Relaxed point defects in FeGa4 (Im-3m)

Each is one defect in a periodic cell, named by the atoms that it adds and removes. Nearby atoms may have rearranged, and its site needn't be the most stable one. Unless it was free, the lattice is the bulk crystal's, which may come from another functional.

One Fe vacancy (Fe11Ga48, net moment 16.7 μB), relaxed in r2SCAN:
59
Lattice="-5.5432 5.5432 5.5432 -5.5432 -5.5432 -5.5432 -8.3148 -8.3148 8.3148" pbc="T T T"
Fe -2.772 -2.772 -2.772
Ga -9.687 -6.913 -1.396
Ga -6.917 -6.903 -1.435
Ga -6.918 -4.165 -1.425
Ga -4.168 -4.162 -1.423
Ga -6.94 -1.385 -1.384
Ga -9.724 -1.318 -1.314
Fe -5.542 -5.542 0.001
Fe -5.543 0 0
Ga -9.753 -1.321 1.321
Ga -1.317 -1.316 1.316
Ga -9.724 1.314 1.318
Ga -12.484 -9.75 1.412
Ga -9.714 -9.711 1.402
Ga -9.701 -6.927 1.388
Ga -6.929 -6.929 1.386
Ga -9.719 -4.104 1.363
Ga -6.932 -4.148 1.377
Ga -6.983 -1.364 1.364
Ga -4.107 -1.362 1.362
Ga -6.94 1.384 1.385
Fe -8.316 -8.316 2.771
Fe -8.306 -2.783 2.783
Fe -2.776 -2.774 2.774
Fe -2.772 2.772 2.772
Ga -12.483 -9.74 4.15
Ga -12.461 -4.146 4.146
Ga -9.719 -1.363 4.104
Ga -6.932 -1.377 4.148
Ga -15.233 -9.738 4.153
Ga -9.683 -6.952 4.211
Ga -12.47 -6.938 4.167
Ga -9.701 -4.157 4.157
Ga -6.94 -4.169 4.169
Ga -4.157 -4.157 4.157
Ga -6.918 1.425 4.165
Ga -4.168 1.423 4.162
Fe -16.625 -5.541 5.541
Fe -11.095 -5.532 5.532
Fe -5.542 -0.001 5.542
Ga -12.461 -9.698 6.929
Ga -12.47 -4.167 6.938
Ga -9.701 -1.388 6.927
Ga -6.929 -1.386 6.929
Ga -9.687 1.396 6.913
Ga -6.917 1.435 6.903
Ga -9.677 -9.629 6.997
Ga -18.084 -6.999 6.999
Ga -15.294 -6.952 6.952
Ga -12.418 -6.951 6.951
Ga -9.648 -6.994 6.994
Ga -9.683 -4.211 6.952
Fe -8.316 -2.771 8.316
Ga -9.677 -6.997 9.629
Ga -12.461 -6.929 9.698
Ga -15.233 -4.153 9.738
Ga -12.483 -4.15 9.74
Ga -12.484 -1.412 9.75
Ga -9.714 -1.402 9.711

One Ga vacancy (Fe12Ga47, net moment 19.7 μB), relaxed in r2SCAN:
59
Lattice="-5.5432 5.5432 5.5432 -5.5432 -5.5432 -5.5432 -8.3148 -8.3148 8.3148" pbc="T T T"
Ga -6.905 -6.905 -4.134
Ga -6.723 -4.117 -4.116
Fe -8.307 -2.777 -2.776
Ga -4.213 -4.198 -1.622
Ga -9.703 -6.951 -1.369
Ga -9.685 -4.176 -1.397
Ga -6.941 -4.172 -1.39
Ga -9.698 -1.378 -1.378
Ga -6.929 -1.386 -1.386
Ga -4.16 -1.393 -1.393
Ga -1.386 -1.386 -1.386
Fe -5.529 -5.525 -0.012
Fe -5.551 0.005 0.004
Ga -9.694 -9.673 1.344
Ga -4.134 -4.121 1.321
Ga -12.455 -6.935 1.405
Ga -9.674 -6.898 1.385
Ga -12.471 -4.167 1.396
Ga -9.724 -4.107 1.361
Ga -6.933 -4.148 1.373
Ga -6.918 -1.383 1.396
Ga -4.168 -1.369 1.402
Ga -9.651 -1.162 1.427
Ga -4.157 1.386 1.386
Fe -13.845 -8.328 2.788
Fe -8.327 -2.759 2.755
Fe -2.767 -2.764 2.768
Ga -12.521 -9.925 4.117
Ga -9.725 -9.724 4.134
Ga -9.702 -6.919 4.147
Ga -9.718 -4.151 4.139
Ga -6.95 -4.184 4.147
Ga -4.189 -4.172 4.121
Ga -6.955 1.366 4.135
Ga -12.449 -6.98 4.182
Ga -15.24 -6.938 4.17
Ga -12.499 -4.188 4.158
Ga -12.479 -1.414 4.199
Ga -9.697 -1.399 4.177
Ga -6.921 -1.42 4.175
Fe -5.55 0.002 5.533
Fe -5.597 5.488 5.49
Fe -11.033 -11.032 5.596
Fe -11.08 -5.545 5.554
Ga -15.232 -6.914 6.934
Ga -12.488 -6.91 6.94
Ga -12.47 -4.135 6.912
Ga -9.708 -4.124 6.911
Ga -6.932 -4.144 6.909
Ga -9.679 -1.36 6.939
Ga -9.675 -6.909 6.951
Ga -12.441 -1.371 6.966
Ga -17.96 -6.888 7.165
Fe -13.863 -2.78 8.319
Ga -15.45 -6.969 9.659
Ga -12.462 -4.174 9.684
Ga -9.712 -4.16 9.691
Ga -12.496 -1.423 9.765
Fe -11.1 -0.018 11.098
